Relaxed crystal structures

Li2RhF6 (P42/mnm), relaxed in PBE:
{"group": "P4_2/mnm", "cell": {"a": 4.711, "c": 9.209}, "sites": [["Li", "4e", 0, 0, 0.334], ["Rh", "2a", 0, 0, 0], ["F", "4f", 0.2887, 0.2887, 0], ["F", "8j", 0.3061, 0.3061, 0.3418]]}

LiMn2F6 (P42/mnm), relaxed in PBE:
{"group": "P4_2/mnm", "cell": {"a": 4.733, "c": 9.579}, "sites": [["Li", "2a", 0, 0, 0], ["Mn", "4e", 0, 0, 0.3343], ["F", "4f", 0.3038, 0.3038, 0], ["F", "8j", 0.2952, 0.2952, 0.3267]]}

LiMnF4 (P21/c), relaxed in PBE:
{"group": "P2_1/c", "cell": {"a": 5.671, "b": 4.906, "c": 5.777, "beta": 117.71}, "sites": [["Mn", "2a", 0, 0, 0], ["Li", "2d", 0.5, 0, 0.5], ["F", "4e", 0.8537, 0.3051, 0.1822], ["F", "4e", 0.3216, 0.1799, 0.1337]]}

LiFeF4 (C2), relaxed in PBE:
{"group": "I2", "cell": {"a": 5.021, "b": 8.662, "c": 9.068, "beta": 89.76}, "sites": [["Fe", "2a", 0, 0.333, 0], ["Fe", "4c", -0.0149, -0.006, 0.245], ["Li", "2a", 0, 0.683, 0], ["Li", "2b", 0, 0.3186, 0.5], ["Li", "2b", 0, 0.6377, 0.5], ["F", "4c", 0.1543, 0.1634, 0.1202], ["F", "4c", 0.3273, 0.9869, 0.3782], ["F", "4c", 0.8252, 0.8286, 0.3803], ["F", "4c", 0.8456, 0.1469, 0.3746], ["F", "4c", 0.6771, -0.0096, 0.1239], ["F", "4c", 0.1563, 0.8388, 0.13]]}

LiNi2F5 (P-1), relaxed in PBE:
{"group": "P-1", "cell": {"a": 5.036, "b": 5.551, "c": 6.886, "alpha": 101.67, "beta": 68.61, "gamma": 90.62}, "sites": [["Ni", "1a", 0, 0, 0], ["Ni", "1e", 0.5, 0.5, 0], ["Ni", "2i", 0.8023, 0.4136, 0.3886], ["Li", "2i", 0.3279, 0.968, 0.3512], ["F", "2i", 0.37, 0.1705, 0.9095], ["F", "2i", 0.7755, 0.3362, 0.0976], ["F", "2i", 0.1853, 0.566, 0.3084], ["F", "2i", 0.571, 0.7393, 0.498], ["F", "2i", 1.0019, 0.9249, 0.6967]]}

LiNi2F5 (P-1), relaxed in PBE:
{"group": "P-1", "cell": {"a": 5.228, "b": 5.681, "c": 7.263, "alpha": 71.48, "beta": 90.46, "gamma": 62.85}, "sites": [["Ni", "1a", 0, 0, 0], ["Ni", "1b", 0, 0, 0.5], ["Ni", "2i", 0.6085, 0.7648, 0.2194], ["Li", "2i", 0.6657, 0.7025, 0.7061], ["F", "2i", 0.2584, 0.1663, 0.0547], ["F", "2i", 0.8257, 0.978, 0.2538], ["F", "2i", 0.4181, 0.8286, 0.4517], ["F", "2i", 0.0492, 0.6162, 0.6542], ["F", "2i", 0.6543, 0.3709, 0.8512]]}
